Relaxed crystal structures

In2N (P-3m1), relaxed in r2SCAN:
{"group": "P-3m1", "cell": {"a": 3.445, "c": 5.029}, "sites": [["In", "2d", "1/3", "2/3", 0.2636], ["N", "1a", 0, 0, 0]]}

In2N (P42/nmc), relaxed in r2SCAN:
{"group": "P4_2/nmc", "origin": 1, "cell": {"a": 3.383, "c": 9.912}, "sites": [["N", "2a", 0, 0, 0], ["In", "4d", 0, 0.5, 0.138]]}

In2N (P4/nmm), relaxed in r2SCAN:
{"group": "P4/nmm", "origin": 2, "cell": {"a": 4.368, "c": 6.162}, "sites": [["In", "2a", 0.75, 0.25, 0], ["In", "2c", 0.25, 0.25, 0.4692], ["N", "2c", 0.25, 0.25, 0.091]]}

In2N (P3m1), relaxed in r2SCAN:
{"group": "P3m1", "cell": {"a": 3.547, "c": 21.519}, "sites": [["In", "1a", 0, 0, 0], ["N", "1a", 0, 0, 0.1013], ["In", "1b", "1/3", "2/3", 0.1343], ["N", "1b", "1/3", "2/3", 0.2348], ["In", "1a", 0, 0, 0.2674], ["N", "1a", 0, 0, 0.3681], ["In", "1b", "1/3", "2/3", 0.4005], ["N", "1b", "1/3", "2/3", 0.5015], ["In", "1a", 0, 0, 0.5354], ["In", "1a", 0, 0, 0.6701], ["In", "1b", "1/3", "2/3", 0.7778], ["In", "1c", "2/3", "1/3", 0.8899]]}

In2N (P3m1), relaxed in r2SCAN:
{"group": "P3m1", "cell": {"a": 3.552, "c": 137.868}, "sites": [["In", "1a", 0, 0, 0], ["In", "1b", "1/3", "2/3", 0.0209], ["In", "1a", 0, 0, 0.0417], ["In", "1b", "1/3", "2/3", 0.0625], ["In", "1a", 0, 0, 0.0832], ["In", "1b", "1/3", "2/3", 0.104], ["In", "1a", 0, 0, 0.1247], ["In", "1b", "1/3", "2/3", 0.1455], ["In", "1a", 0, 0, 0.1662], ["In", "1b", "1/3", "2/3", 0.1869], ["In", "1a", 0, 0, 0.2077], ["In", "1b", "1/3", "2/3", 0.2284], ["In", "1a", 0, 0, 0.2491], ["In", "1b", "1/3", "2/3", 0.2699], ["In", "1a", 0, 0, 0.2906], ["In", "1b", "1/3", "2/3", 0.3113], ["In", "1a", 0, 0, 0.3321], ["In", "1b", "1/3", "2/3", 0.3528], ["In", "1a", 0, 0, 0.3735], ["In", "1b", "1/3", "2/3", 0.3942], ["In", "1a", 0, 0, 0.415], ["In", "1b", "1/3", "2/3", 0.4357], ["In", "1a", 0, 0, 0.4564], ["In", "1b", "1/3", "2/3", 0.4771], ["In", "1a", 0, 0, 0.4978], ["In", "1b", "1/3", "2/3", 0.5185], ["In", "1a", 0, 0, 0.5396], ["N", "1a", 0, 0, 0.0158], ["N", "1b", "1/3", "2/3", 0.0366], ["N", "1a", 0, 0, 0.0574], ["N", "1b", "1/3", "2/3", 0.0782], ["N", "1a", 0, 0, 0.0989], ["N", "1b", "1/3", "2/3", 0.1197], ["N", "1a", 0, 0, 0.1404], ["N", "1b", "1/3", "2/3", 0.1612], ["N", "1a", 0, 0, 0.1819], ["N", "1b", "1/3", "2/3", 0.2027], ["N", "1a", 0, 0, 0.2234], ["N", "1b", "1/3", "2/3", 0.2442], ["N", "1a", 0, 0, 0.2649], ["N", "1b", "1/3", "2/3", 0.2856], ["N", "1a", 0, 0, 0.3064], ["N", "1b", "1/3", "2/3", 0.3271], ["N", "1a", 0, 0, 0.3478], ["N", "1b", "1/3", "2/3", 0.3686], ["N", "1a", 0, 0, 0.3893], ["N", "1b", "1/3", "2/3", 0.41], ["N", "1a", 0, 0, 0.4307], ["N", "1b", "1/3", "2/3", 0.4515], ["N", "1a", 0, 0, 0.4722], ["N", "1b", "1/3", "2/3", 0.4929], ["N", "1a", 0, 0, 0.5136], ["N", "1b", "1/3", "2/3", 0.5344], ["In", "1a", 0, 0, 0.5605], ["In", "1b", "1/3", "2/3", 0.5772], ["In", "1c", "2/3", "1/3", 0.5945], ["In", "1a", 0, 0, 0.6119], ["In", "1b", "1/3", "2/3", 0.6296], ["In", "1c", "2/3", "1/3", 0.6474], ["In", "1a", 0, 0, 0.6651], ["In", "1b", "1/3", "2/3", 0.6828], ["In", "1c", "2/3", "1/3", 0.7004], ["In", "1a", 0, 0, 0.718], ["In", "1b", "1/3", "2/3", 0.7355], ["In", "1c", "2/3", "1/3", 0.753], ["In", "1a", 0, 0, 0.7707], ["In", "1b", "1/3", "2/3", 0.7884], ["In", "1c", "2/3", "1/3", 0.8063], ["In", "1b", "1/3", "2/3", 0.8242], ["In", "1a", 0, 0, 0.8419], ["In", "1c", "2/3", "1/3", 0.8595], ["In", "1b", "1/3", "2/3", 0.877], ["In", "1a", 0, 0, 0.8944], ["In", "1c", "2/3", "1/3", 0.9119], ["In", "1b", "1/3", "2/3", 0.9293], ["In", "1a", 0, 0, 0.947], ["In", "1c", "2/3", "1/3", 0.9648], ["In", "1b", "1/3", "2/3", 0.9828]]}

In2N (P-4m2), relaxed in r2SCAN:
{"group": "P-4m2", "cell": {"a": 3.492, "c": 18.966}, "sites": [["In", "1a", 0, 0, 0], ["N", "2g", 0, 0.5, 0.067], ["In", "2f", 0.5, 0.5, 0.1338], ["N", "2g", 0, 0.5, 0.7988], ["In", "2e", 0, 0, 0.271], ["In", "2f", 0.5, 0.5, 0.3839], ["In", "1d", 0, 0, 0.5]]}

In2N (P3m1), relaxed in r2SCAN:
{"group": "P3m1", "cell": {"a": 3.509, "c": 22.086}, "sites": [["In", "1a", 0, 0, 0], ["N", "1a", 0, 0, 0.099], ["In", "1b", "1/3", "2/3", 0.1319], ["N", "1b", "1/3", "2/3", 0.2297], ["In", "1a", 0, 0, 0.2626], ["N", "1a", 0, 0, 0.3605], ["In", "1b", "1/3", "2/3", 0.3933], ["N", "1b", "1/3", "2/3", 0.4916], ["In", "1a", 0, 0, 0.5272], ["In", "1b", "1/3", "2/3", 0.6453], ["In", "1c", "2/3", "1/3", 0.7636], ["In", "1b", "1/3", "2/3", 0.884]]}

In2N (I-42d), relaxed in r2SCAN:
{"group": "I-42d", "cell": {"a": 4.576, "c": 10.91}, "sites": [["N", "4a", 0, 0, 0], ["In", "8d", 0.2841, 0.25, 0.125]]}

In2N (P-3m1), relaxed in r2SCAN:
{"group": "P-3m1", "cell": {"a": 3.437, "c": 22.916}, "sites": [["In", "1a", 0, 0, 0], ["N", "2d", "1/3", "2/3", 0.0488], ["In", "2d", "1/3", "2/3", 0.1398], ["N", "2d", "2/3", "1/3", 0.1776], ["In", "2d", "2/3", "1/3", 0.2694], ["In", "2d", "1/3", "2/3", 0.3797], ["In", "1b", 0, 0, 0.5]]}

In2N (P-3m1), relaxed in r2SCAN:
{"group": "P-3m1", "cell": {"a": 3.551, "c": 10.59}, "sites": [["In", "1a", 0, 0, 0], ["N", "2d", "1/3", "2/3", 0.1003], ["In", "2d", "1/3", "2/3", 0.2891], ["In", "1b", 0, 0, 0.5]]}

In2N (R3m), no spin, relaxed in r2SCAN:
{"group": "R3m", "cell": {"a": 3.537, "c": 64.962}, "sites": [["In", "3a", 0, 0, 0], ["N", "3a", 0, 0, 0.0334], ["In", "3a", 0, 0, 0.7113], ["N", "3a", 0, 0, 0.7446], ["In", "3a", 0, 0, 0.4224], ["N", "3a", 0, 0, 0.4557], ["In", "3a", 0, 0, 0.1335], ["N", "3a", 0, 0, 0.1669], ["In", "3a", 0, 0, 0.8451], ["In", "3a", 0, 0, 0.8898], ["In", "3a", 0, 0, 0.2591], ["In", "3a", 0, 0, 0.6299]]}

In2N (R3m), relaxed in r2SCAN:
{"group": "R3m", "cell": {"a": 3.549, "c": 128.023}, "sites": [["In", "3a", 0, 0, 0], ["In", "3a", 0, 0, 0.0225], ["In", "3a", 0, 0, 0.0675], ["In", "3a", 0, 0, 0.2021], ["In", "3a", 0, 0, 0.2594], ["In", "3a", 0, 0, 0.3155], ["In", "3a", 0, 0, 0.3785], ["In", "3a", 0, 0, 0.4233], ["In", "3a", 0, 0, 0.468], ["In", "3a", 0, 0, 0.5128], ["In", "3a", 0, 0, 0.5734], ["In", "3a", 0, 0, 0.6304], ["In", "3a", 0, 0, 0.779], ["In", "3a", 0, 0, 0.8237], ["In", "3a", 0, 0, 0.8872], ["In", "3a", 0, 0, 0.9452], ["N", "3a", 0, 0, 0.0505], ["N", "3a", 0, 0, 0.1851], ["N", "3a", 0, 0, 0.3615], ["N", "3a", 0, 0, 0.4063], ["N", "3a", 0, 0, 0.4511], ["N", "3a", 0, 0, 0.4959], ["N", "3a", 0, 0, 0.762], ["N", "3a", 0, 0, 0.8068]]}
